Relaxed structures from a DFT study of these cases:
- a Si vacancy with added H near the interface of SiO2 on the polar faces of 4H-SiC
- a Si vacancy near the interface of SiO2 on the polar faces of 4H-SiC

They can include metastable forms and reference structures, such as a clean host or a free molecule. Learned potentials proposed many of the starting structures, and made any amorphous part.

A periodic cell (C91H9O63Si119, net moment 1 μB), relaxed in r2SCAN:
282
Lattice="11.0972 0 0 -0.4268 11.089 0 -0.8096 0.6209 25.9901" pbc="T T T"
C 4.063 4.632 0.495
C 4.932 1.632 0.636
C 3.173 7.623 0.618
C 7.962 1.038 0.724
C 1.887 2.379 0.746
C 0.973 5.298 0.716
C 6.16 6.86 0.689
C 8.277 9.023 0.69
C 2.318 10.557 0.745
C 10.851 0.108 0.75
C 10.014 3.048 0.772
C 7.034 3.886 0.766
C 9.184 6.063 0.804
C 0.185 8.285 0.79
C 5.305 9.813 0.771
Si 3.626 2.896 1.222
Si 2.756 5.85 1.159
Si 6.597 2.172 1.335
Si 5.74 5.127 1.283
Si 7.855 7.318 1.341
Si 4.88 8.082 1.322
Si 1.897 8.815 1.331
Si 7.035 10.317 1.258
Si 4.034 11.039 1.35
Si 1.46 0.658 1.365
Si 0.606 3.576 1.37
Si 8.739 4.313 1.379
Si -0.224 6.582 1.423
Si 9.984 9.496 1.364
Si 9.634 1.361 1.482
C 3.621 2.895 3.149
C 2.753 5.84 3.115
C 1.469 0.666 3.246
C 6.596 2.147 3.223
C 0.62 3.606 3.249
C 5.731 5.108 3.184
C 7.878 7.316 3.224
C 4.88 8.068 3.205
C 1.907 8.802 3.22
C 10.002 9.518 3.245
C 7.036 10.308 3.18
C 4.036 11.032 3.229
C 9.603 1.385 3.317
C 8.738 4.352 3.252
C -0.22 6.568 3.276
Si 6.173 0.426 3.849
Si 3.185 1.176 3.843
Si 5.311 3.382 3.83
Si 2.342 4.121 3.808
Si 7.441 5.59 3.844
Si 4.451 6.338 3.813
Si 1.498 7.069 3.839
Si 6.593 8.567 3.827
Si 0.211 1.892 3.909
Si 8.3 2.629 3.88
Si 10.447 4.841 3.881
Si 9.585 7.801 3.877
Si 3.609 9.303 3.853
Si 0.62 10.024 3.866
Si 8.729 10.748 3.886
C 6.172 0.413 5.743
C 3.184 1.171 5.746
C 5.315 3.375 5.732
C 2.344 4.119 5.72
C 7.446 5.592 5.736
C 4.457 6.34 5.72
C 1.496 7.071 5.735
C 6.592 8.561 5.729
C 3.61 9.3 5.749
C 0.202 1.895 5.785
C 8.299 2.629 5.762
C 10.445 4.847 5.762
C 9.589 7.805 5.759
C 0.621 10.03 5.76
C 8.728 10.753 5.766
Si 5.733 5.104 6.35
Si 1.483 0.667 6.395
Si 9.581 1.393 6.38
Si 6.588 2.133 6.372
Si 3.614 2.889 6.377
Si 0.642 3.626 6.373
Si 8.73 4.358 6.368
Si 2.764 5.837 6.366
Si -0.213 6.576 6.365
Si 7.871 7.324 6.353
Si 4.886 8.064 6.367
Si 1.906 8.799 6.374
Si 10.013 9.53 6.391
Si 7.021 10.275 6.383
Si 4.036 11.025 6.377
C 8.734 4.357 8.247
C 5.732 5.104 8.23
C -0.207 6.582 8.245
C 7.871 7.33 8.226
C 1.481 0.67 8.287
C 9.579 1.391 8.255
C 6.584 2.122 8.258
C 3.616 2.884 8.279
C 0.646 3.627 8.254
C 2.762 5.832 8.258
C 4.891 8.06 8.28
C 1.904 8.803 8.259
C 10.013 9.535 8.279
C 7.023 10.278 8.271
C 4.032 11.023 8.27
Si 6.996 3.854 8.837
Si 9.167 6.115 8.829
Si 7.878 0.913 8.916
Si 4.883 1.649 8.936
Si 1.912 2.401 8.921
Si 10.042 3.107 8.85
Si 4.038 4.609 8.909
Si 1.058 5.345 8.907
Si 6.178 6.819 8.876
Si 3.177 7.561 8.89
Si 0.202 8.303 8.9
Si 8.297 9.044 8.901
Si 5.314 9.793 8.906
Si 2.334 10.522 8.91
Si -0.662 11.267 8.906
C 10.052 3.098 10.714
C 6.99 3.84 10.692
C 9.17 6.122 10.682
C 2.985 7.509 10.738
C 7.891 0.925 10.832
C 1.908 2.412 10.831
C 4.044 4.609 10.822
C 1.049 5.333 10.821
C 6.226 6.772 10.752
C 0.186 8.303 10.796
C 8.297 9.044 10.802
C 5.358 9.986 10.761
C 2.323 10.531 10.805
C -0.666 11.279 10.801
C 4.877 1.658 10.871
Si 8.734 4.357 11.111
H 5.477 7.483 11.127
Si 1.47 0.681 11.415
Si 5.776 5.081 11.398
Si -0.25 6.563 11.402
Si 7.892 7.303 11.407
Si 1.893 8.82 11.44
Si 10.011 9.551 11.403
Si 9.594 1.431 11.459
Si 6.609 2.158 11.454
Si 3.599 2.905 11.503
Si 0.603 3.619 11.461
Si 2.769 5.828 11.467
Si 7.039 10.276 11.469
Si 4.003 11 11.503
C 8.739 4.347 12.837
C 1.476 0.686 13.275
C 5.816 5.087 13.285
C -0.278 6.54 13.307
C 7.903 7.282 13.315
C 1.883 8.806 13.315
C 10.018 9.567 13.273
C 9.589 1.462 13.44
C 6.622 2.178 13.388
C 0.567 3.632 13.418
C 2.788 5.863 13.367
C 7.028 10.283 13.361
C 4.014 10.991 13.421
C 3.583 2.928 13.469
Si 7.638 5.445 13.819
C 4.925 8.079 13.79
Si 8.357 2.885 13.893
Si 10.198 4.799 13.863
Si 1.428 7.077 13.908
Si 9.61 7.824 13.866
Si 0.615 10.056 13.9
Si 6.169 0.434 13.982
Si 3.159 1.161 13.976
Si 0.228 1.883 14.008
Si 5.35 3.409 13.972
Si 4.547 6.278 13.965
Si 6.702 8.546 14.05
Si 8.742 10.79 13.95
Si 2.248 4.2 14.054
Si 3.527 9.258 14.108
C 8.723 4.41 15.163
H 1.278 7.138 15.357
O 9.6 7.97 15.5
O 0.657 10.227 15.546
O 6.053 0.444 15.599
O 2.955 1.039 15.608
O 5.515 3.582 15.61
O 4.754 6.091 15.595
O 8.784 10.548 15.586
O 0.434 1.673 15.671
O 1.996 4.482 15.672
O 7.07 8.586 15.672
O 3.231 9.012 15.726
Si 1.532 0.552 16.24
H 8.704 4.448 16.249
Si 8.569 9.039 16.174
Si 5.175 4.853 16.556
H 10.394 1.762 17.093
Si 2.398 5.116 17.119
O 2.451 6.733 17.127
Si 6.216 0.77 17.159
Si 3.049 8.247 17.16
O 7.447 1.803 17.322
O 3.866 4.514 17.443
O 6.268 5.235 17.677
O 8.836 8.988 17.742
O 4.884 1.488 17.759
O 4.535 8.195 17.784
O 1.236 11.49 17.839
O 6.071 10.431 17.884
O 10.015 1.541 17.956
O 2.054 9.066 18.139
O 1.487 4.563 18.338
Si 8.607 2.165 18.391
O 8.728 3.786 18.53
Si 5.578 9.078 18.633
O 8.956 6.496 18.71
Si 8.409 8.007 18.953
O 6.795 8.086 19.014
Si 1.464 10.324 18.972
Si 4.547 2.217 19.173
O 2.98 2.585 19.312
Si 5.88 5.035 19.28
O 5.47 3.487 19.476
Si 8.705 5.091 19.493
Si 1.871 3.694 19.668
H 4.837 5.95 19.731
O 0.042 10.049 19.675
O 8.158 1.458 19.778
O 4.85 9.54 19.987
O 7.231 5.242 20.148
O 0.514 2.994 20.213
O 2.499 10.664 20.194
O 4.972 1.145 20.297
O 9.035 8.597 20.309
O 9.804 4.886 20.653
Si 4.057 10.75 20.682
Si 10.077 9.709 20.843
O 2.424 4.655 20.882
Si 8.656 1.181 21.286
Si -0.526 3.614 21.306
O 9.24 11.002 21.337
O 9.501 2.496 21.735
O 1.049 6.71 21.752
O -0.232 9.041 22.091
O 7.336 0.944 22.211
Si 1.646 5.259 22.177
O 4.521 10.654 22.232
O 0.404 4.231 22.506
Si 0.192 7.645 22.76
Si 5.618 11.521 23.07
O 9.963 6.801 23.198
O 2.532 5.522 23.506
O 5.213 1.568 23.83
O 1.141 7.916 24.05
O 8.833 4.46 24.089
O 4.102 3.7 24.212
O 9.768 2.031 24.308
O 5.084 5.987 24.303
O 3.938 8.179 24.26
O 6.679 8.246 24.268
O 2.39 10.115 24.324
O 8.71 10.373 24.323
O 6.163 10.654 24.306
O 0 11.233 24.322
O 2.616 1.584 24.358
Si 9.59 5.877 24.463
Si 3.68 5.178 24.6
Si 4.069 2.206 24.744
Si 5.324 7.511 24.811
Si 2.444 8.56 24.76
Si 7.318 9.668 24.828
Si 1.499 11.316 24.893
Si 9.634 11.624 24.877
Si 8.799 3.121 25.035
O 7.447 2.139 25.314
O -0.093 5.663 25.276
O 8.547 6.762 25.345
H 0.995 3.012 25.641
H 6.257 4.496 25.661
H -0.644 8.859 25.685
H 4.462 10.444 25.669

A periodic cell (C91H9O63Si119, charge +1), relaxed in r2SCAN:
282
Lattice="11.0972 0 0 -0.4268 11.089 0 -0.8096 0.6209 25.9901" pbc="T T T"
C 4.064 4.621 0.509
C 3.175 7.611 0.629
C 7.967 1.026 0.737
C 4.934 1.621 0.654
C 0.978 5.287 0.728
C 6.162 6.849 0.702
C 8.281 9.014 0.7
C 10.857 0.098 0.763
C 1.892 2.367 0.762
C 10.021 3.036 0.786
C 7.038 3.874 0.777
C 9.19 6.053 0.814
C 0.191 8.276 0.808
C 5.309 9.802 0.787
C 2.323 10.546 0.762
Si 3.63 2.885 1.235
Si 2.76 5.84 1.169
Si 6.601 2.159 1.344
Si 5.743 5.115 1.289
Si 7.859 7.308 1.346
Si 4.882 8.071 1.331
Si 1.904 8.805 1.345
Si 7.04 10.306 1.268
Si 1.465 0.646 1.379
Si 0.612 3.564 1.38
Si 8.745 4.302 1.383
Si -0.218 6.572 1.433
Si 9.989 9.486 1.374
Si 4.038 11.028 1.364
Si 9.64 1.349 1.492
C 2.759 5.83 3.132
C 6.601 2.133 3.236
C 3.625 2.883 3.17
C 5.735 5.095 3.196
C 7.883 7.304 3.235
C 4.886 8.056 3.223
C 1.915 8.791 3.241
C 7.04 10.295 3.196
C 1.475 0.653 3.266
C 9.609 1.371 3.332
C 0.628 3.594 3.264
C 8.744 4.34 3.259
C -0.211 6.558 3.29
C 10.008 9.508 3.263
C 4.04 11.018 3.25
Si 5.316 3.369 3.836
Si 2.348 4.114 3.823
Si 7.447 5.577 3.843
Si 4.457 6.326 3.822
Si 6.598 8.555 3.835
Si 6.177 0.411 3.86
Si 3.191 1.162 3.861
Si 0.217 1.881 3.919
Si 8.306 2.615 3.882
Si 10.454 4.829 3.885
Si 1.507 7.059 3.852
Si 9.591 7.79 3.882
Si 3.617 9.288 3.874
Si 0.628 10.011 3.883
Si 8.731 10.735 3.899
C 5.32 3.361 5.744
C 2.353 4.118 5.746
C 7.454 5.577 5.74
C 4.467 6.326 5.74
C 6.6 8.545 5.747
C 6.174 0.397 5.759
C 3.192 1.155 5.772
C 0.206 1.885 5.799
C 8.303 2.614 5.766
C 10.454 4.837 5.767
C 1.506 7.063 5.754
C 9.596 7.793 5.771
C 3.624 9.28 5.787
C 0.632 10.014 5.787
C 8.725 10.737 5.789
Si 5.744 5.09 6.341
Si 7.878 7.306 6.343
Si 1.486 0.657 6.408
Si 9.583 1.38 6.385
Si 6.592 2.117 6.369
Si 3.619 2.878 6.386
Si 0.648 3.618 6.381
Si 8.741 4.34 6.358
Si 2.773 5.84 6.394
Si -0.202 6.565 6.365
Si 4.905 8.039 6.388
Si 1.92 8.782 6.407
Si 10.018 9.519 6.399
Si 7.012 10.26 6.406
Si 4.046 11.007 6.407
C 8.746 4.337 8.238
C 5.745 5.073 8.242
C -0.192 6.575 8.244
C 7.896 7.309 8.236
C 1.477 0.667 8.302
C 9.574 1.378 8.262
C 6.584 2.101 8.255
C 3.619 2.878 8.291
C 0.652 3.627 8.265
C 2.778 5.855 8.308
C 4.927 8.02 8.334
C 1.926 8.788 8.308
C 10.015 9.524 8.289
C 6.998 10.256 8.313
C 4.04 10.997 8.315
Si 10.05 3.091 8.85
Si 7.018 3.819 8.816
Si 9.197 6.085 8.806
Si 6.227 6.764 8.847
Si 7.87 0.896 8.917
Si 4.884 1.639 8.943
Si 1.912 2.4 8.928
Si 4.037 4.604 8.909
Si 1.07 5.347 8.915
Si 0.207 8.295 8.907
Si 8.297 9.036 8.894
Si 2.325 10.525 8.935
Si -0.668 11.259 8.912
Si 3.223 7.58 8.986
Si 5.291 9.744 8.989
C 10.06 3.081 10.716
C 7.015 3.814 10.664
C 9.189 6.085 10.652
C 7.843 0.886 10.827
C 1.907 2.432 10.837
C 4.067 4.661 10.813
C 1.082 5.375 10.826
C 0.184 8.301 10.799
C 8.24 9.006 10.785
C 2.289 10.556 10.823
C -0.696 11.269 10.806
C 4.869 1.658 10.872
C 3.285 7.692 10.932
C 5.184 9.684 10.933
Si 8.753 4.329 11.104
Si 5.82 5.036 11.346
Si 7.927 7.245 11.343
H 5.431 7.553 11.252
Si 1.442 0.699 11.426
Si -0.243 6.571 11.406
Si 9.989 9.538 11.405
Si 9.561 1.412 11.465
Si 6.592 2.143 11.459
Si 3.598 2.922 11.508
Si 0.61 3.642 11.469
Si 2.798 5.913 11.48
Si 1.874 8.843 11.454
Si 6.947 10.238 11.456
Si 3.973 11.018 11.509
C 4.689 8.267 11.587
C 8.718 4.351 12.826
C 5.8 5.146 13.202
C 7.825 7.277 13.215
C 1.435 0.71 13.28
C -0.323 6.555 13.299
C 4.805 8.148 13.253
C 1.819 8.839 13.322
C 9.969 9.577 13.27
C 6.976 10.307 13.322
C 9.548 1.467 13.444
C 6.59 2.207 13.383
C 0.539 3.652 13.418
C 2.749 5.893 13.371
C 3.97 11.031 13.42
C 3.557 2.963 13.463
Si 7.612 5.455 13.787
Si 9.543 7.833 13.822
Si 8.325 2.899 13.893
Si 5.32 3.459 13.939
Si 10.168 4.815 13.862
Si 4.514 6.376 13.852
Si 1.38 7.11 13.915
Si 6.577 8.56 13.891
Si 0.566 10.082 13.911
Si 8.679 10.792 13.939
Si 6.126 0.457 13.974
Si 3.121 1.19 13.982
Si 0.188 1.903 14.01
Si 3.497 9.273 14.037
Si 2.216 4.232 14.057
C 8.68 4.441 15.151
H 1.206 7.17 15.359
O 9.417 7.922 15.445
O 5.511 3.737 15.549
O 4.821 6.276 15.475
O 6.885 8.553 15.527
O 6.041 0.456 15.584
O 2.911 1.078 15.609
O 0.62 10.256 15.555
O 8.657 10.507 15.562
O 0.387 1.701 15.669
O 1.95 4.522 15.665
O 3.328 8.977 15.65
Si 8.374 8.992 16.108
Si 1.488 0.59 16.247
H 8.647 4.494 16.236
Si 5.184 5.033 16.477
H 10.373 1.791 17.123
Si 2.377 5.19 17.094
O 2.409 6.806 17.072
Si 3.066 8.292 17.119
Si 6.208 0.745 17.154
O 7.42 1.796 17.32
O 3.879 4.664 17.349
O 6.268 5.38 17.617
O 4.856 1.423 17.748
O 8.662 8.934 17.667
O 1.617 0.464 17.843
O 4.525 8.192 17.792
O 6.087 10.393 17.844
O 9.98 1.531 17.968
O 2.09 9.168 18.063
O 1.505 4.636 18.334
Si 8.573 2.166 18.397
O 8.698 3.789 18.508
Si 5.559 9.081 18.649
O 8.929 6.491 18.695
Si 8.353 7.989 18.94
Si 1.464 10.372 18.953
Si 4.548 2.239 19.122
O 6.742 8.07 19.085
O 2.991 2.649 19.24
Si 5.869 5.074 19.21
O 5.5 3.507 19.302
Si 8.682 5.087 19.483
Si 1.881 3.739 19.649
H 4.799 5.938 19.697
O 0.053 10.037 19.65
O 8.125 1.469 19.788
O 4.823 9.612 19.966
O 7.2 5.248 20.116
O 0.523 3.031 20.177
O 9.037 8.61 20.248
O 2.487 10.729 20.177
O 4.952 1.224 20.307
O 9.777 4.878 20.644
Si 4.042 10.82 20.677
Si 10.077 9.705 20.813
O 2.441 4.668 20.883
Si 8.658 1.18 21.283
Si -0.522 3.618 21.287
O 9.236 10.995 21.308
O 9.527 2.482 21.722
O 1.056 6.714 21.753
O -0.25 9.029 22.069
O 7.349 0.949 22.228
Si 1.652 5.262 22.177
O 4.511 10.7 22.222
O 0.406 4.234 22.488
Si 0.19 7.646 22.755
Si 5.624 11.529 23.078
O 9.97 6.793 23.205
O 2.529 5.52 23.515
O 5.232 1.568 23.864
O 1.136 7.928 24.048
O 8.842 4.452 24.105
O 4.092 3.691 24.226
O 9.78 2.022 24.316
O 5.085 5.973 24.319
O 3.939 8.165 24.271
O 6.685 8.229 24.284
O 2.406 10.11 24.343
O 8.712 10.366 24.334
O 6.159 10.633 24.3
O 0.006 11.214 24.338
O 2.62 1.573 24.374
Si 9.601 5.87 24.471
Si 3.676 5.17 24.608
Si 4.071 2.198 24.759
Si 5.326 7.499 24.82
Si 2.446 8.551 24.765
Si 7.319 9.658 24.832
Si 1.505 11.305 24.907
Si 9.64 11.613 24.884
Si 8.811 3.11 25.044
O 7.462 2.121 25.329
O -0.082 5.653 25.288
O 8.563 6.759 25.358
H 1.003 2.997 25.657
H 6.258 4.482 25.672
H -0.634 8.852 25.702
H 4.466 10.435 25.684

A periodic cell (C91H9O63Si119, charge +1), relaxed in r2SCAN:
282
Lattice="11.0972 0 0 -0.4268 11.089 0 -0.8096 0.6209 25.9901" pbc="T T T"
C 4.06 4.631 0.494
C 4.929 1.63 0.636
C 3.171 7.621 0.617
C 10.849 0.107 0.75
C 7.959 1.036 0.722
C 1.884 2.378 0.745
C 0.97 5.296 0.713
C 6.157 6.859 0.688
C 8.276 9.022 0.69
C 2.316 10.555 0.745
C 10.011 3.046 0.771
C 7.031 3.885 0.765
C 9.182 6.061 0.801
C 0.182 8.284 0.791
C 5.302 9.811 0.77
Si 3.623 2.894 1.217
Si 2.753 5.849 1.153
Si 6.593 2.17 1.331
Si 5.736 5.126 1.278
Si 7.852 7.317 1.336
Si 4.876 8.08 1.316
Si 1.895 8.814 1.327
Si 7.032 10.317 1.252
Si 4.031 11.038 1.345
Si 1.457 0.656 1.361
Si 0.602 3.574 1.366
Si 8.736 4.311 1.374
Si -0.227 6.581 1.419
Si 9.982 9.495 1.36
Si 9.632 1.36 1.478
C 2.749 5.838 3.115
C 1.467 0.664 3.247
C 6.593 2.146 3.223
C 3.617 2.892 3.15
C 0.616 3.604 3.249
C 5.727 5.106 3.184
C 7.875 7.314 3.223
C 4.877 8.067 3.205
C 1.904 8.801 3.221
C 9.999 9.517 3.246
C 7.033 10.306 3.179
C 4.033 11.03 3.23
C 9.6 1.383 3.318
C 8.734 4.351 3.251
C -0.223 6.566 3.276
Si 6.17 0.424 3.844
Si 3.182 1.173 3.839
Si 5.307 3.38 3.824
Si 2.338 4.119 3.804
Si 7.437 5.589 3.837
Si 4.446 6.337 3.806
Si 1.495 7.067 3.835
Si 6.59 8.567 3.818
Si 3.606 9.301 3.849
Si 0.208 1.89 3.905
Si 8.297 2.628 3.874
Si 10.443 4.839 3.876
Si 9.582 7.801 3.87
Si 0.617 10.023 3.863
Si 8.725 10.747 3.881
C 6.169 0.411 5.744
C 3.182 1.167 5.749
C 5.31 3.372 5.731
C 2.34 4.117 5.721
C 7.441 5.592 5.735
C 4.452 6.339 5.72
C 1.491 7.068 5.736
C 6.588 8.561 5.726
C 0.199 1.892 5.785
C 8.295 2.627 5.762
C 10.441 4.845 5.761
C 9.587 7.805 5.758
C 3.607 9.297 5.753
C 0.619 10.027 5.762
C 8.724 10.751 5.769
Si 5.727 5.103 6.336
Si 7.868 7.325 6.339
Si 1.48 0.664 6.392
Si 9.578 1.392 6.375
Si 6.585 2.133 6.364
Si 3.61 2.886 6.372
Si 0.637 3.623 6.369
Si 8.726 4.357 6.36
Si 2.757 5.834 6.364
Si -0.218 6.574 6.359
Si 4.886 8.061 6.357
Si 1.901 8.795 6.373
Si 10.011 9.529 6.387
Si 7.016 10.274 6.377
Si 4.035 11.021 6.372
C 8.728 4.358 8.246
C 5.721 5.099 8.224
C -0.213 6.58 8.244
C 7.874 7.338 8.22
C 1.479 0.667 8.289
C 9.576 1.39 8.256
C 6.58 2.122 8.257
C 3.612 2.88 8.279
C 0.64 3.623 8.255
C 2.753 5.831 8.261
C 4.882 8.056 8.289
C 1.901 8.797 8.263
C 10.011 9.536 8.279
C 7.021 10.278 8.277
C 4.03 11.018 8.277
Si 10.035 3.105 8.848
Si 6.991 3.856 8.826
Si 9.161 6.114 8.819
Si 7.875 0.916 8.911
Si 4.881 1.647 8.931
Si 1.907 2.398 8.919
Si 4.028 4.604 8.904
Si 1.048 5.341 8.904
Si 6.184 6.814 8.854
Si 3.163 7.553 8.899
Si 0.196 8.301 8.898
Si 8.301 9.047 8.899
Si 5.317 9.79 8.907
Si 2.329 10.518 8.911
Si -0.663 11.267 8.905
C 10.045 3.096 10.717
C 6.985 3.84 10.684
C 9.164 6.122 10.674
C 6.352 6.666 10.711
C 7.881 0.929 10.83
C 1.902 2.412 10.831
C 4.03 4.603 10.82
C 1.039 5.336 10.819
C 3.104 7.538 10.771
C 0.186 8.302 10.795
C 8.303 9.054 10.805
C 5.366 9.988 10.786
C 2.32 10.522 10.807
C -0.667 11.28 10.803
C 4.879 1.646 10.867
Si 8.728 4.36 11.112
H 4.09 7.828 11.139
Si 1.469 0.681 11.421
Si 5.744 5.073 11.429
Si -0.25 6.574 11.414
Si 7.901 7.335 11.446
Si 1.885 8.802 11.43
Si 10.022 9.553 11.412
Si 9.596 1.429 11.47
Si 6.598 2.153 11.471
Si 3.584 2.899 11.515
Si 0.597 3.624 11.467
Si 2.747 5.84 11.461
Si 7.047 10.272 11.5
Si 3.986 10.99 11.53
C 8.737 4.351 12.838
C 1.48 0.689 13.277
C 5.817 5.086 13.292
C -0.277 6.543 13.312
C 7.912 7.285 13.329
C 1.888 8.805 13.305
C 10.025 9.57 13.279
C 9.591 1.465 13.442
C 6.621 2.182 13.395
C 0.567 3.636 13.418
C 2.79 5.87 13.361
C 7.038 10.293 13.372
C 4.016 10.998 13.428
C 3.582 2.931 13.473
C 4.947 8.089 13.729
Si 7.641 5.448 13.825
Si 8.359 2.888 13.898
Si 10.2 4.802 13.866
Si 1.433 7.082 13.914
Si 9.62 7.83 13.884
Si 0.625 10.058 13.905
Si 6.172 0.438 13.995
Si 3.159 1.165 13.988
Si 0.233 1.886 14.013
Si 5.347 3.412 13.987
Si 4.552 6.294 13.951
Si 8.752 10.795 13.966
Si 2.247 4.209 14.059
Si 6.703 8.552 14.054
Si 3.541 9.252 14.084
C 8.723 4.412 15.162
H 1.277 7.145 15.361
O 9.603 7.974 15.512
O 0.672 10.229 15.547
O 6.052 0.446 15.604
O 2.956 1.045 15.616
O 5.518 3.602 15.615
O 4.764 6.114 15.58
O 8.792 10.55 15.596
O 0.437 1.675 15.67
O 1.99 4.494 15.67
O 7.073 8.591 15.672
O 3.263 8.987 15.698
H 8.704 4.45 16.249
Si 8.57 9.043 16.19
Si 1.533 0.556 16.252
Si 5.179 4.879 16.558
H 10.403 1.781 17.115
Si 2.394 5.126 17.123
O 2.451 6.743 17.12
Si 6.224 0.768 17.17
Si 3.066 8.249 17.155
O 7.453 1.804 17.317
O 3.866 4.534 17.431
O 6.27 5.262 17.675
O 4.887 1.476 17.764
O 4.549 8.196 17.778
O 8.834 8.991 17.753
O 1.229 11.501 17.846
O 6.089 10.425 17.88
O 10.014 1.536 17.965
O 2.072 9.091 18.112
O 1.487 4.569 18.337
Si 8.606 2.168 18.396
O 8.729 3.79 18.519
Si 5.588 9.078 18.638
O 8.962 6.496 18.707
Si 8.413 8.003 18.965
O 6.799 8.082 19.023
Si 1.469 10.327 18.974
Si 4.553 2.219 19.174
O 2.988 2.596 19.301
Si 5.887 5.041 19.281
O 5.483 3.49 19.452
Si 8.712 5.091 19.491
Si 1.875 3.697 19.669
H 4.839 5.948 19.739
O 0.049 10.032 19.669
O 8.15 1.464 19.781
O 4.851 9.549 19.982
O 7.239 5.244 20.147
O 0.521 2.991 20.212
O 2.502 10.667 20.193
O 4.971 1.155 20.305
O 9.04 8.591 20.318
O 9.813 4.882 20.647
Si 4.059 10.756 20.684
Si 10.083 9.708 20.843
O 2.427 4.66 20.88
Si 8.658 1.181 21.285
Si -0.52 3.611 21.305
O 9.245 11.004 21.325
O 9.505 2.495 21.734
O 1.049 6.713 21.75
O -0.227 9.047 22.096
O 7.342 0.94 22.215
Si 1.646 5.261 22.175
O 4.523 10.653 22.233
O 0.407 4.231 22.505
Si 0.192 7.647 22.758
Si 5.62 11.521 23.07
O 9.962 6.803 23.195
O 2.531 5.526 23.505
O 5.215 1.567 23.831
O 8.829 4.461 24.09
O 1.137 7.913 24.053
O 4.099 3.699 24.213
O 9.766 2.03 24.308
O 5.085 5.984 24.305
O 3.937 8.177 24.26
O 6.679 8.243 24.268
O 2.39 10.113 24.324
O 8.71 10.37 24.323
O 6.161 10.654 24.311
O -0.002 11.232 24.322
O 2.614 1.583 24.358
Si 9.588 5.877 24.458
Si 3.679 5.178 24.595
Si 4.067 2.204 24.739
Si 5.323 7.509 24.807
Si 2.442 8.558 24.756
Si 7.317 9.666 24.824
Si 1.498 11.315 24.889
Si 9.632 11.622 24.872
Si 8.796 3.12 25.031
O 7.444 2.139 25.315
O -0.097 5.66 25.276
O 8.549 6.764 25.346
H 0.992 3.011 25.64
H 6.253 4.494 25.66
H -0.646 8.858 25.685
H 4.459 10.443 25.668
